Relaxed structures: I4/mcm TlInSe2(100) on F-43m ZnSe(111)A

2 cells of TlInSe2(100) on 8 of ZnSe(111)A, with [010] along [10-1]; the film is strained by +0.7% and −1.1% in the plane and +0.3% along its normal. The learned potential PET-MAD placed the film on the substrate, for up to three pairs of terminations. DFT then relaxed up to 6 Å on each side of the interface, with the rest of the substrate held and the rest of the film rigid, and the same atoms of each slab alone.

The interface (24 In, 104 Se, 24 Tl and 56 Zn atoms), relaxed in r2SCAN+rVV10:
208
Lattice="7.9828 0 0 0 13.8267 0 0 0 60.48" pbc="T T F"
Se 3.997 2.266 7.183
Se 1.966 5.786 7.185
Se 6.033 5.787 7.19
Se 0.006 9.179 7.183
Se 2.041 12.7 7.19
Se 5.958 12.699 7.185
Zn 4 0.006 8.163
Zn 2.423 3.704 8.212
Zn 5.571 3.703 8.212
Zn 3.998 6.431 8.211
Zn 0.008 6.919 8.163
Zn 1.58 10.617 8.212
Zn 6.415 10.617 8.212
Zn 0.006 13.345 8.211
Se 0.004 0.018 10.586
Se 3.994 0.002 10.612
Se 1.983 3.449 10.585
Se 6.003 3.45 10.589
Se 0.003 6.915 10.612
Se 3.995 6.932 10.586
Se 2.011 10.364 10.589
Se 5.974 10.362 10.585
Zn 2.017 1.144 11.409
Zn 5.972 1.144 11.408
Zn 0.002 4.631 11.408
Zn 3.991 4.611 11.418
Zn 1.981 8.057 11.408
Zn 6.009 8.057 11.409
Zn 0 11.525 11.418
Zn 3.993 11.545 11.408
Se 1.996 1.152 13.855
Se 5.987 1.152 13.855
Se 0 4.609 13.855
Se 3.991 4.609 13.855
Se 1.996 8.066 13.855
Se 5.987 8.066 13.855
Se 0 11.522 13.855
Se 3.991 11.522 13.855
Zn 0 2.304 14.67
Zn 3.991 2.304 14.67
Zn 1.996 5.761 14.67
Zn 5.987 5.761 14.67
Zn 0 9.218 14.67
Zn 3.991 9.218 14.67
Zn 1.996 12.675 14.67
Zn 5.987 12.675 14.67
Se 0 2.304 17.114
Se 3.991 2.304 17.114
Se 1.996 5.761 17.114
Se 5.987 5.761 17.114
Se 0 9.218 17.114
Se 3.991 9.218 17.114
Se 1.996 12.675 17.114
Se 5.987 12.675 17.114
Zn 0 0 17.929
Zn 3.991 0 17.929
Zn 1.996 3.457 17.929
Zn 5.987 3.457 17.929
Zn 0 6.913 17.929
Zn 3.991 6.913 17.929
Zn 1.996 10.37 17.929
Zn 5.987 10.37 17.929
Se 0 0 20.373
Se 3.991 0 20.373
Se 1.996 3.457 20.373
Se 5.987 3.457 20.373
Se 0 6.913 20.373
Se 3.991 6.913 20.373
Se 1.996 10.37 20.373
Se 5.987 10.37 20.373
Zn 1.996 1.152 21.188
Zn 5.987 1.152 21.188
Zn 0 4.609 21.188
Zn 3.991 4.609 21.188
Zn 1.996 8.066 21.188
Zn 5.987 8.066 21.188
Zn 0 11.522 21.188
Zn 3.991 11.522 21.188
Se 1.996 1.152 23.632
Se 5.987 1.152 23.632
Se 0 4.609 23.632
Se 3.991 4.609 23.632
Se 1.996 8.066 23.632
Se 5.987 8.066 23.632
Se 0 11.522 23.632
Se 3.991 11.522 23.632
Zn 0.011 2.3 24.447
Zn 5.995 5.759 24.423
Zn 0.011 9.213 24.447
Zn 5.995 12.672 24.423
Zn 3.986 2.314 24.456
Zn 1.981 5.756 24.465
Zn 3.986 9.227 24.456
Zn 1.981 12.669 24.465
Se 6.009 5.72 26.845
Se 6.009 12.633 26.845
Se 0.059 2.308 26.867
Se 3.963 2.357 26.912
Se 1.932 5.751 26.942
Se 0.06 9.222 26.867
Se 3.963 9.27 26.912
Se 1.932 12.664 26.942
Zn 3.996 0.001 27.15
Zn 3.995 6.915 27.151
Zn 7.934 0.059 27.78
Zn 6.032 3.383 27.76
Zn 7.933 6.973 27.78
Zn 6.033 10.296 27.76
Zn 1.948 3.471 27.91
Zn 1.949 10.384 27.91
Se 6.358 3.501 30.042
Se 6.359 10.414 30.042
Se 7.405 0.013 30.131
Se 7.406 6.925 30.132
Se 2.348 3.603 30.297
Se 2.347 10.517 30.297
In 0.406 2.088 31.399
In 0.406 9.001 31.4
In 0.875 5.384 31.654
In 0.874 12.298 31.654
Tl 4.613 1.743 31.891
Tl 4.936 5.365 31.856
Tl 4.612 8.657 31.891
Tl 4.935 12.278 31.855
Se 1.929 0.426 32.95
Se 1.929 7.34 32.951
Se 7.554 3.799 33.26
Se 7.554 10.712 33.26
Se 3.498 3.766 34.327
Se 3.498 10.679 34.327
Se 6.281 0.339 34.388
Se 6.281 7.253 34.388
In 4.875 5.513 35.742
In 4.875 12.426 35.742
Tl 0.887 2.062 35.757
In 4.878 2.057 35.776
Tl 0.884 5.519 35.763
Tl 0.887 8.975 35.757
In 4.878 8.971 35.776
Tl 0.884 12.432 35.763
Se 3.504 0.314 37.172
Se 6.253 3.802 37.172
Se 3.504 7.228 37.172
Se 6.253 10.716 37.172
Se 7.494 0.313 38.393
Se 2.259 3.801 38.393
Se 7.494 7.226 38.393
Se 2.259 10.714 38.393
In 0.884 2.056 39.79
Tl 4.875 2.062 39.811
In 0.886 5.514 39.824
Tl 4.878 5.519 39.805
In 0.884 8.97 39.79
Tl 4.875 8.976 39.811
In 0.886 12.427 39.824
Tl 4.878 12.432 39.805
Se 2.261 0.346 41.22
Se 7.495 3.771 41.22
Se 2.261 7.259 41.22
Se 7.495 10.684 41.22
Se 6.251 0.344 42.441
Se 3.502 3.769 42.441
Se 6.251 7.258 42.441
Se 3.502 10.683 42.441
In 4.875 5.513 43.838
In 4.875 12.426 43.838
Tl 0.887 2.062 43.853
In 4.878 2.057 43.872
Tl 0.884 5.519 43.859
Tl 0.887 8.975 43.853
In 4.878 8.971 43.872
Tl 0.884 12.432 43.859
Se 3.504 0.314 45.268
Se 6.253 3.802 45.268
Se 3.504 7.228 45.268
Se 6.253 10.716 45.268
Se 7.494 0.313 46.49
Se 2.259 3.801 46.489
Se 7.494 7.226 46.49
Se 2.259 10.714 46.489
In 0.884 2.056 47.886
Tl 4.875 2.062 47.908
In 0.886 5.514 47.921
Tl 4.878 5.519 47.901
In 0.884 8.97 47.886
Tl 4.875 8.976 47.908
In 0.886 12.427 47.921
Tl 4.878 12.432 47.901
Se 2.272 0.34 49.297
Se 7.483 3.775 49.298
Se 2.272 7.253 49.297
Se 7.483 10.688 49.298
Se 6.273 0.333 50.57
Se 3.475 3.786 50.569
Se 6.273 7.247 50.57
Se 3.475 10.7 50.569
Tl 0.873 2.081 51.823
Tl 0.89 5.538 51.831
Tl 0.873 8.994 51.823
Tl 0.89 12.451 51.831
In 4.868 2.058 52.014
In 4.875 5.515 52.009
In 4.868 8.972 52.014
In 4.875 12.428 52.009
Se 3.451 0.326 53.314
Se 6.298 3.787 53.315
Se 3.451 7.239 53.314
Se 6.298 10.7 53.315

The strained slab of I4/mcm TlInSe2(100) alone (24 In, 48 Se and 24 Tl atoms), relaxed in r2SCAN+rVV10:
96
Lattice="7.9828 0 0 0 13.8267 0 0 0 36" pbc="T T F"
Se 7.476 0.36 6.532
Se 2.288 3.815 6.527
Se 7.469 7.267 6.534
Se 2.275 10.728 6.532
In 0.939 2.059 7.861
In 0.842 5.511 7.863
In 0.926 8.97 7.866
In 0.828 12.426 7.867
Tl 5.031 1.92 8.007
Tl 4.746 5.377 8.001
Tl 5.011 8.839 8.008
Tl 4.718 12.291 7.997
Se 2.292 0.297 9.298
Se 7.463 3.756 9.302
Se 2.295 7.216 9.297
Se 7.454 10.671 9.305
Se 6.263 0.338 10.536
Se 3.499 3.777 10.534
Se 6.261 7.252 10.535
Se 3.497 10.689 10.534
Tl 0.89 2.061 11.937
Tl 0.887 5.518 11.943
In 4.878 5.512 11.922
Tl 0.89 8.974 11.937
Tl 0.887 12.431 11.943
In 4.878 12.425 11.922
In 4.881 2.056 11.957
In 4.881 8.97 11.957
Se 3.507 0.313 13.352
Se 6.256 3.801 13.352
Se 3.507 7.226 13.352
Se 6.256 10.714 13.352
Se 7.497 0.312 14.574
Se 2.263 3.8 14.573
Se 7.497 7.225 14.574
Se 2.263 10.713 14.573
In 0.887 2.055 15.97
Tl 4.878 2.061 15.992
In 0.889 5.513 16.005
Tl 4.881 5.518 15.985
In 0.887 8.969 15.97
Tl 4.878 8.975 15.992
In 0.889 12.426 16.005
Tl 4.881 12.431 15.985
Se 2.264 0.344 17.4
Se 7.498 3.77 17.4
Se 2.264 7.258 17.4
Se 7.498 10.683 17.4
Se 6.254 0.343 18.621
Se 3.505 3.768 18.622
Se 6.254 7.256 18.621
Se 3.505 10.682 18.622
Tl 0.89 2.061 20.033
Tl 0.887 5.518 20.04
In 4.878 5.512 20.018
Tl 0.89 8.974 20.033
Tl 0.887 12.431 20.04
In 4.878 12.425 20.018
In 4.881 2.056 20.053
In 4.881 8.97 20.053
Se 3.507 0.313 21.448
Se 6.256 3.801 21.448
Se 3.507 7.226 21.448
Se 6.256 10.714 21.448
Se 7.497 0.312 22.67
Se 2.263 3.8 22.669
Se 7.497 7.225 22.67
Se 2.263 10.713 22.669
In 0.887 2.055 24.066
Tl 4.878 2.061 24.088
In 0.889 5.513 24.101
Tl 4.881 5.518 24.081
In 0.887 8.969 24.066
Tl 4.878 8.975 24.088
In 0.889 12.426 24.101
Tl 4.881 12.431 24.081
Se 2.275 0.339 25.478
Se 7.486 3.774 25.479
Se 2.275 7.252 25.478
Se 7.486 10.687 25.479
Se 3.478 3.785 26.749
Se 3.478 10.698 26.749
Se 6.276 0.332 26.75
Se 6.276 7.246 26.75
Tl 0.876 2.079 28.003
Tl 0.893 5.537 28.011
Tl 0.876 8.993 28.003
Tl 0.893 12.45 28.011
In 4.872 2.057 28.194
In 4.879 5.514 28.189
In 4.872 8.97 28.194
In 4.879 12.427 28.189
Se 3.454 0.325 29.495
Se 6.301 3.786 29.495
Se 3.454 7.238 29.495
Se 6.301 10.699 29.495

The interface (24 In, 104 Se, 24 Tl and 56 Zn atoms), relaxed in r2SCAN+rVV10:
208
Lattice="7.9828 0 0 0 13.8267 0 0 0 60.48" pbc="T T F"
Zn 5.972 1.14 7.097
Zn 1.981 8.053 7.097
Se 5.996 5.759 7.763
Se 2.004 12.672 7.763
Se 4.044 2.282 7.89
Se 7.921 2.266 7.861
Se 2.007 5.814 7.895
Se 0.053 9.195 7.89
Se 3.93 9.179 7.861
Se 5.998 12.727 7.895
Zn 1.977 3.442 8.627
Zn 5.969 10.355 8.627
Zn 5.99 3.614 8.811
Zn 4.139 6.835 8.813
Zn 7.852 6.833 8.816
Zn 1.998 10.528 8.811
Zn 0.148 13.748 8.813
Zn 3.861 13.746 8.816
Se 1.993 3.455 11.107
Se 5.985 10.368 11.107
Se 5.987 3.461 11.236
Se 3.996 6.91 11.238
Se 7.979 6.912 11.242
Se 1.995 10.374 11.236
Se 0.004 13.824 11.238
Se 3.987 13.825 11.242
Zn 1.996 1.152 12.011
Zn 5.987 1.152 12.011
Zn 0 4.609 12.011
Zn 3.991 4.609 12.011
Zn 1.996 8.066 12.011
Zn 5.987 8.066 12.011
Zn 0 11.522 12.011
Zn 3.991 11.522 12.011
Se 1.996 1.152 14.455
Se 5.987 1.152 14.455
Se 0 4.609 14.455
Se 3.991 4.609 14.455
Se 1.996 8.066 14.455
Se 5.987 8.066 14.455
Se 0 11.522 14.455
Se 3.991 11.522 14.455
Zn 0 2.304 15.27
Zn 3.991 2.304 15.27
Zn 1.996 5.761 15.27
Zn 5.987 5.761 15.27
Zn 0 9.218 15.27
Zn 3.991 9.218 15.27
Zn 1.996 12.675 15.27
Zn 5.987 12.675 15.27
Se 0 2.304 17.714
Se 3.991 2.304 17.714
Se 1.996 5.761 17.714
Se 5.987 5.761 17.714
Se 0 9.218 17.714
Se 3.991 9.218 17.714
Se 1.996 12.675 17.714
Se 5.987 12.675 17.714
Zn 0 0 18.528
Zn 3.991 0 18.528
Zn 1.996 3.457 18.528
Zn 5.987 3.457 18.528
Zn 0 6.913 18.528
Zn 3.991 6.913 18.528
Zn 1.996 10.37 18.528
Zn 5.987 10.37 18.528
Se 0 0 20.973
Se 3.991 0 20.973
Se 1.996 3.457 20.973
Se 5.987 3.457 20.973
Se 0 6.913 20.973
Se 3.991 6.913 20.973
Se 1.996 10.37 20.973
Se 5.987 10.37 20.973
Zn 1.996 1.152 21.787
Zn 5.987 1.152 21.787
Zn 0 4.609 21.787
Zn 3.991 4.609 21.787
Zn 1.996 8.066 21.787
Zn 5.987 8.066 21.787
Zn 0 11.522 21.787
Zn 3.991 11.522 21.787
Se 5.988 1.147 24.221
Se 1.982 1.153 24.227
Se 0.012 4.618 24.246
Se 4.009 4.617 24.227
Se 1.998 8.059 24.228
Se 5.981 8.057 24.223
Se 3.992 11.511 24.246
Se 7.982 11.523 24.221
Zn 3.993 2.308 24.995
Zn 7.973 9.21 25.008
Zn 7.964 2.308 25.084
Zn 2.022 5.764 25.093
Zn 5.999 5.764 25.116
Zn 3.997 9.19 25.091
Zn 1.985 12.677 25.059
Zn 5.997 12.67 25.081
Se 7.963 2.124 27.52
Se 3.977 2.291 27.491
Se 2.207 5.832 27.546
Se 5.84 5.89 27.535
Se 3.991 9.009 27.543
Se 0.002 9.232 27.476
Se 1.84 12.751 27.531
Se 6.167 12.787 27.514
Zn 1.848 3.521 27.56
Zn 2.13 10.423 27.561
Zn 4.002 13.666 27.551
Zn 6.113 3.565 27.888
Zn 0.032 6.768 27.865
Zn 5.86 10.457 27.866
Se 0.433 0.135 30.458
Se 5.601 3.56 30.498
Se 0.45 7.039 30.49
Se 5.572 10.514 30.503
Tl 3.036 5.316 31.707
Tl 3.043 8.783 31.744
Tl 2.972 1.849 31.769
In 7.03 1.821 31.817
In 7.016 5.3 31.793
In 6.989 8.765 31.783
Tl 2.912 12.253 31.773
In 7.027 12.251 31.789
Se 5.54 0.114 33.18
Se 0.471 3.587 33.183
Se 5.555 7.025 33.155
Se 0.454 10.475 33.168
Se 4.378 3.577 34.349
Se 1.646 7.013 34.346
Se 4.376 10.488 34.349
Se 1.632 0.1 34.357
In 3.009 1.838 35.754
Tl 7 1.844 35.776
In 3.011 5.296 35.788
Tl 7.003 5.3 35.769
In 3.009 8.752 35.754
Tl 7 8.758 35.776
In 3.011 12.209 35.788
Tl 7.003 12.214 35.769
Se 4.386 0.127 37.184
Se 1.637 3.553 37.184
Se 4.386 7.041 37.184
Se 1.637 10.466 37.184
Se 0.393 0.126 38.405
Se 5.627 3.551 38.406
Se 0.393 7.039 38.405
Se 5.627 10.464 38.406
Tl 3.011 1.844 39.817
In 7.003 1.839 39.837
Tl 3.009 5.301 39.824
In 7 5.295 39.802
Tl 3.011 8.757 39.817
In 7.003 8.752 39.837
Tl 3.009 12.214 39.824
In 7 12.208 39.802
Se 5.628 0.096 41.232
Se 0.395 3.584 41.232
Se 5.628 7.009 41.232
Se 0.395 10.497 41.232
Se 1.635 0.095 42.454
Se 4.384 3.583 42.453
Se 1.635 7.008 42.454
Se 4.384 10.496 42.453
In 3.009 1.838 43.85
In 3.009 8.752 43.85
Tl 7 1.844 43.872
In 3.011 5.296 43.885
Tl 7.003 5.3 43.865
Tl 7 8.758 43.872
In 3.011 12.209 43.885
Tl 7.003 12.214 43.865
Se 4.386 0.127 45.28
Se 1.637 3.553 45.28
Se 4.386 7.041 45.28
Se 1.637 10.466 45.28
Se 0.393 0.126 46.501
Se 5.627 3.551 46.502
Se 0.393 7.039 46.501
Se 5.627 10.464 46.502
Tl 3.011 1.844 47.913
In 7.003 1.839 47.933
Tl 3.009 5.301 47.92
In 7 5.295 47.898
Tl 3.011 8.757 47.913
In 7.003 8.752 47.933
Tl 3.009 12.214 47.92
In 7 12.208 47.898
Se 5.616 0.1 49.311
Se 0.405 3.578 49.31
Se 5.616 7.013 49.311
Se 0.405 10.492 49.31
Se 1.609 0.111 50.581
Se 4.406 3.572 50.582
Se 1.609 7.025 50.581
Se 4.406 10.485 50.582
Tl 7.006 1.863 51.843
Tl 6.989 5.319 51.835
Tl 7.006 8.776 51.843
Tl 6.989 12.232 51.835
In 3.009 1.84 52.021
In 3.002 5.297 52.026
In 3.009 8.754 52.021
In 3.002 12.21 52.026
Se 4.431 0.112 53.328
Se 1.585 3.564 53.327
Se 4.431 7.025 53.328
Se 1.585 10.478 53.327
